Relaxed structures from a DFT study of cyclo[CH(O)CH2CH2CHCHCH] adsorbed on Rh(111)

They can include metastable forms and reference structures, such as a clean host or a free molecule. Learned potentials proposed many of the starting structures, and made any amorphous part.

A slab (C6H8ORh64), relaxed in rev-vdW-DF2 with the first 32 atoms held:
79
Lattice="10.7803 0 0 -5.3901 9.336 0 0 0 25" pbc="T T F"
Rh 0 1.556 6
Rh 2.695 1.556 6
Rh 5.39 1.556 6
Rh 8.085 1.556 6
Rh -1.347 3.89 6
Rh 1.347 3.89 6
Rh 4.043 3.89 6
Rh 6.738 3.89 6
Rh -2.695 6.224 6
Rh 0 6.224 6
Rh 2.695 6.224 6
Rh 5.39 6.224 6
Rh -4.043 8.558 6
Rh -1.348 8.558 6
Rh 1.348 8.558 6
Rh 4.043 8.558 6
Rh 1.347 0.778 8.2
Rh 4.043 0.778 8.2
Rh 6.738 0.778 8.2
Rh 9.433 0.778 8.2
Rh 0 3.112 8.2
Rh 2.695 3.112 8.2
Rh 5.39 3.112 8.2
Rh 8.085 3.112 8.2
Rh -1.347 5.446 8.2
Rh 1.347 5.446 8.2
Rh 4.043 5.446 8.2
Rh 6.738 5.446 8.2
Rh -2.695 7.78 8.2
Rh 0 7.78 8.2
Rh 2.695 7.78 8.2
Rh 5.39 7.78 8.2
Rh -1.352 6.999 10.347
Rh -0.002 0.012 10.37
Rh 2.69 0.007 10.36
Rh 5.384 0.001 10.359
Rh 8.083 0 10.355
Rh -1.351 2.34 10.355
Rh 1.341 2.345 10.367
Rh 4.034 2.343 10.359
Rh 6.734 2.342 10.356
Rh -2.685 4.668 10.392
Rh -0.006 4.664 10.395
Rh 2.662 4.655 10.4
Rh 5.383 4.67 10.368
Rh -4.026 6.989 10.399
Rh 1.326 6.986 10.389
Rh 4.034 6.995 10.371
Rh -0.004 1.525 12.52
Rh 8.063 1.547 12.514
Rh 2.703 1.563 12.518
Rh 5.391 1.567 12.526
Rh 4.046 3.894 12.534
Rh 6.704 3.885 12.531
Rh 2.692 6.241 12.53
Rh 5.392 6.226 12.537
Rh -4.06 8.569 12.528
Rh -1.36 8.618 12.508
Rh 1.356 8.577 12.519
Rh 4.037 8.558 12.531
Rh -1.381 3.865 12.578
Rh -2.694 6.251 12.612
Rh -0.024 6.28 12.564
Rh 1.359 3.903 12.697
O -1.312 6.351 14.207
C 0.121 3.273 14.628
H 0.14 2.17 14.71
C -1.184 3.908 14.673
H 1.54 6.152 14.794
C 1.347 3.973 14.851
H 8.796 3.25 15.037
H 2.203 3.348 15.126
C -1.255 5.33 15.225
C 1.295 5.343 15.513
H -2.197 5.438 15.792
C -0.071 5.625 16.153
H 2.084 5.395 16.281
H -0.13 6.672 16.489
H -0.193 4.984 17.044

A slab (C6H8ORh64), relaxed in rev-vdW-DF2 with the first 32 atoms held:
79
Lattice="10.7803 0 0 -5.3901 9.336 0 0 0 25" pbc="T T F"
Rh 0 1.556 6
Rh 2.695 1.556 6
Rh 5.39 1.556 6
Rh 8.085 1.556 6
Rh -1.347 3.89 6
Rh 1.347 3.89 6
Rh 4.043 3.89 6
Rh 6.738 3.89 6
Rh -2.695 6.224 6
Rh 0 6.224 6
Rh 2.695 6.224 6
Rh 5.39 6.224 6
Rh -4.043 8.558 6
Rh -1.348 8.558 6
Rh 1.348 8.558 6
Rh 4.043 8.558 6
Rh 1.347 0.778 8.2
Rh 4.043 0.778 8.2
Rh 6.738 0.778 8.2
Rh 9.433 0.778 8.2
Rh 0 3.112 8.2
Rh 2.695 3.112 8.2
Rh 5.39 3.112 8.2
Rh 8.085 3.112 8.2
Rh -1.347 5.446 8.2
Rh 1.347 5.446 8.2
Rh 4.043 5.446 8.2
Rh 6.738 5.446 8.2
Rh -2.695 7.78 8.2
Rh 0 7.78 8.2
Rh 2.695 7.78 8.2
Rh 5.39 7.78 8.2
Rh 4.04 2.34 10.349
Rh 2.682 0.002 10.358
Rh 5.393 0.001 10.355
Rh 8.088 0.012 10.41
Rh 1.331 2.335 10.358
Rh 6.739 2.33 10.361
Rh 9.418 2.341 10.39
Rh -2.692 4.662 10.373
Rh -0.023 4.66 10.384
Rh 2.686 4.679 10.358
Rh 5.399 4.668 10.373
Rh -1.354 6.998 10.361
Rh 1.342 7.006 10.364
Rh 4.035 7.022 10.39
Rh 6.733 7 10.361
Rh 5.359 9.326 10.389
Rh 0.041 1.565 12.508
Rh 2.706 1.564 12.515
Rh 5.347 1.554 12.508
Rh 1.359 3.902 12.524
Rh 4.023 3.899 12.523
Rh 6.688 3.908 12.523
Rh -2.698 6.237 12.526
Rh -0.016 6.227 12.528
Rh 2.679 6.226 12.527
Rh 5.387 6.222 12.527
Rh -4.02 8.547 12.52
Rh 1.309 8.547 12.528
Rh -1.357 8.56 12.522
Rh 8.056 1.569 12.646
Rh 4.042 8.578 12.649
Rh -1.322 3.889 12.671
H 0.298 1.266 14.392
C 7.981 2.732 14.616
O 4.044 8.679 14.63
H 7 3.24 14.698
C 8 1.309 14.752
C -1.607 3.556 14.764
H 7.05 0.816 14.995
H -1.831 4.588 15.072
C 9.214 0.572 15.294
C -0.293 1.437 15.344
H 0.457 3.462 15.438
C -0.496 2.927 15.591
H 0.403 1.01 16.085
H 8.966 0.291 16.344
H -0.766 3.079 16.656

A slab (C6H8ORh64), relaxed in rev-vdW-DF2 with the first 32 atoms held:
79
Lattice="10.7803 0 0 -5.3901 9.336 0 0 0 25" pbc="T T F"
Rh 0 1.556 6
Rh 2.695 1.556 6
Rh 5.39 1.556 6
Rh 8.085 1.556 6
Rh -1.347 3.89 6
Rh 1.347 3.89 6
Rh 4.043 3.89 6
Rh 6.738 3.89 6
Rh -2.695 6.224 6
Rh 0 6.224 6
Rh 2.695 6.224 6
Rh 5.39 6.224 6
Rh -4.043 8.558 6
Rh -1.348 8.558 6
Rh 1.348 8.558 6
Rh 4.043 8.558 6
Rh 1.347 0.778 8.2
Rh 4.043 0.778 8.2
Rh 6.738 0.778 8.2
Rh 9.433 0.778 8.2
Rh 0 3.112 8.2
Rh 2.695 3.112 8.2
Rh 5.39 3.112 8.2
Rh 8.085 3.112 8.2
Rh -1.347 5.446 8.2
Rh 1.347 5.446 8.2
Rh 4.043 5.446 8.2
Rh 6.738 5.446 8.2
Rh -2.695 7.78 8.2
Rh 0 7.78 8.2
Rh 2.695 7.78 8.2
Rh 5.39 7.78 8.2
Rh 2.702 0.006 10.365
Rh 8.075 0.002 10.363
Rh 10.768 0.005 10.374
Rh -1.349 2.348 10.363
Rh 4.037 2.34 10.363
Rh 6.733 2.338 10.36
Rh 1.348 2.36 10.375
Rh -2.694 4.676 10.357
Rh 0.007 4.675 10.389
Rh 2.68 4.687 10.401
Rh 5.379 4.674 10.361
Rh -4.041 7.008 10.358
Rh -1.334 6.992 10.39
Rh 1.335 6.996 10.364
Rh 4.033 7.003 10.351
Rh 0.018 9.322 10.396
Rh -0.005 1.559 12.515
Rh 2.692 1.566 12.531
Rh 5.387 1.562 12.531
Rh 8.074 1.579 12.525
Rh -1.392 3.877 12.511
Rh 4.043 3.893 12.529
Rh 6.715 3.894 12.526
Rh -2.734 6.24 12.523
Rh 2.704 6.247 12.526
Rh 5.404 6.225 12.521
Rh -4.043 8.572 12.528
Rh -1.381 8.581 12.531
Rh 4.082 8.587 12.528
Rh 1.315 8.565 12.579
Rh 1.351 3.88 12.672
Rh -0.047 6.215 12.705
O 2.344 7.595 14.119
C -0.097 5.135 14.672
C 0.901 4.065 14.751
H -1.153 4.863 14.818
C 0.267 6.501 14.828
H 3.448 5.733 14.906
H 0.442 3.085 14.951
C 1.683 6.904 15.216
H -0.51 7.201 15.151
C 2.628 5.756 15.649
H 2.817 3.6 15.657
C 2.019 4.355 15.74
H 1.607 7.657 16.021
H 3.101 6.018 16.609
H 1.569 4.217 16.744

A slab (C6H8ORh64), relaxed in rev-vdW-DF2 with the first 32 atoms held:
79
Lattice="10.7803 0 0 -5.3901 9.336 0 0 0 25" pbc="T T F"
Rh 0 1.556 6
Rh 2.695 1.556 6
Rh 5.39 1.556 6
Rh 8.085 1.556 6
Rh -1.347 3.89 6
Rh 1.347 3.89 6
Rh 4.043 3.89 6
Rh 6.738 3.89 6
Rh -2.695 6.224 6
Rh 0 6.224 6
Rh 2.695 6.224 6
Rh 5.39 6.224 6
Rh -4.043 8.558 6
Rh -1.348 8.558 6
Rh 1.348 8.558 6
Rh 4.043 8.558 6
Rh 1.347 0.778 8.2
Rh 4.043 0.778 8.2
Rh 6.738 0.778 8.2
Rh 9.433 0.778 8.2
Rh 0 3.112 8.2
Rh 2.695 3.112 8.2
Rh 5.39 3.112 8.2
Rh 8.085 3.112 8.2
Rh -1.347 5.446 8.2
Rh 1.347 5.446 8.2
Rh 4.043 5.446 8.2
Rh 6.738 5.446 8.2
Rh -2.695 7.78 8.2
Rh 0 7.78 8.2
Rh 2.695 7.78 8.2
Rh 5.39 7.78 8.2
Rh 10.769 0.005 10.344
Rh 2.688 0.001 10.359
Rh 5.389 0.003 10.359
Rh 8.084 0.024 10.399
Rh 1.323 2.333 10.39
Rh 4.035 2.342 10.352
Rh 6.739 2.335 10.353
Rh 9.423 2.342 10.398
Rh -0.028 4.655 10.398
Rh 2.679 4.677 10.367
Rh 5.397 4.666 10.372
Rh 8.087 4.662 10.372
Rh -1.349 6.998 10.358
Rh 1.342 7.006 10.366
Rh 4.035 7.032 10.403
Rh 6.736 7.001 10.361
Rh 0.038 1.514 12.545
Rh 2.709 1.562 12.52
Rh 5.357 1.55 12.513
Rh 1.352 3.893 12.534
Rh 4.021 3.896 12.526
Rh 6.677 3.906 12.533
Rh -2.7 6.243 12.515
Rh 0 6.232 12.53
Rh 2.686 6.235 12.536
Rh 5.381 6.221 12.528
Rh -4.008 8.532 12.51
Rh -1.347 8.56 12.522
Rh 1.315 8.551 12.533
Rh 8.051 1.562 12.599
Rh 4.043 8.561 12.604
Rh -1.331 3.918 12.688
O 10.245 0.343 14.193
C 8.051 3.085 14.567
H 7.005 3.467 14.613
C 8.23 1.667 14.717
C -1.667 4.031 14.796
H -2.013 5.062 14.95
H 0.672 2.094 14.998
H 7.351 1.111 15.065
C 9.565 1.113 15.213
C -0.172 2.151 15.709
H 0.262 4.27 15.738
C -0.618 3.611 15.802
H 9.344 0.388 16.018
H 0.229 1.823 16.68
H -1.07 3.801 16.797

A slab (C6H8ORh64), relaxed in rev-vdW-DF2 with the first 32 atoms held:
79
Lattice="10.7803 0 0 -5.3901 9.336 0 0 0 25" pbc="T T F"
Rh 0 1.556 6
Rh 2.695 1.556 6
Rh 5.39 1.556 6
Rh 8.085 1.556 6
Rh -1.347 3.89 6
Rh 1.347 3.89 6
Rh 4.043 3.89 6
Rh 6.738 3.89 6
Rh -2.695 6.224 6
Rh 0 6.224 6
Rh 2.695 6.224 6
Rh 5.39 6.224 6
Rh -4.043 8.558 6
Rh -1.348 8.558 6
Rh 1.348 8.558 6
Rh 4.043 8.558 6
Rh 1.347 0.778 8.2
Rh 4.043 0.778 8.2
Rh 6.738 0.778 8.2
Rh 9.433 0.778 8.2
Rh 0 3.112 8.2
Rh 2.695 3.112 8.2
Rh 5.39 3.112 8.2
Rh 8.085 3.112 8.2
Rh -1.347 5.446 8.2
Rh 1.347 5.446 8.2
Rh 4.043 5.446 8.2
Rh 6.738 5.446 8.2
Rh -2.695 7.78 8.2
Rh 0 7.78 8.2
Rh 2.695 7.78 8.2
Rh 5.39 7.78 8.2
Rh 2.691 4.665 10.347
Rh -0.004 0.008 10.357
Rh 2.692 0.006 10.355
Rh 5.384 0.012 10.368
Rh 8.076 0.009 10.359
Rh 1.358 2.335 10.391
Rh 4.037 2.33 10.395
Rh 6.705 2.322 10.4
Rh 9.426 2.336 10.368
Rh 0.017 4.655 10.399
Rh 5.368 4.652 10.389
Rh 8.077 4.66 10.371
Rh -1.349 7.014 10.369
Rh 1.342 7.009 10.36
Rh 4.037 7.003 10.359
Rh 6.736 7.002 10.355
Rh -0.032 1.55 12.531
Rh 8.089 1.56 12.534
Rh -1.346 3.892 12.537
Rh 6.735 3.907 12.53
Rh -2.7 6.225 12.531
Rh -0.017 6.234 12.528
Rh 5.398 6.243 12.519
Rh 2.682 6.284 12.508
Rh -4.064 8.549 12.515
Rh -1.35 8.528 12.519
Rh 1.356 8.566 12.519
Rh 4.044 8.569 12.526
Rh 2.663 1.529 12.576
Rh 1.349 3.915 12.612
Rh 4.018 3.946 12.564
Rh 5.402 1.571 12.705
O 2.729 4.01 14.207
C 4.199 0.949 14.631
C 2.884 1.565 14.669
H -1.157 9.183 14.718
H 5.561 3.85 14.796
C 5.412 1.668 14.86
H 2.095 0.895 15.037
H 6.28 1.059 15.135
C 2.789 2.986 15.223
C 5.335 3.038 15.519
H 1.842 3.08 15.783
C 3.964 3.294 16.158
H 6.124 3.108 16.285
H 3.886 4.337 16.502
H 3.849 2.643 17.044
